Relaxed crystal structures

SeO3 (R-3c), relaxed in r2SCAN:
{"group": "R-3c", "cell": {"a": 4.647, "c": 12.221}, "sites": [["Se", "6b", 0, 0, 0], ["O", "18e", 0.3569, 0, 0.25]]}

RhP3 (R-3c), relaxed in r2SCAN:
{"group": "R-3c", "cell": {"a": 4.999, "c": 18.181}, "sites": [["Rh", "6b", 0, 0, 0], ["P", "18e", 0.255, 0, 0.25]]}

Li3N (Pm-3n), relaxed in r2SCAN:
{"group": "Pm-3n", "cell": {"a": 3.975}, "sites": [["Li", "6c", 0.25, 0, 0.5], ["N", "2a", 0, 0, 0]]}

K3N (R-3c), no spin, relaxed in r2SCAN:
{"group": "R-3c", "cell": {"a": 13.633, "c": 7.206}, "sites": [["N", "6b", 0, 0, 0], ["K", "18e", 0.148, 0, 0.25]]}
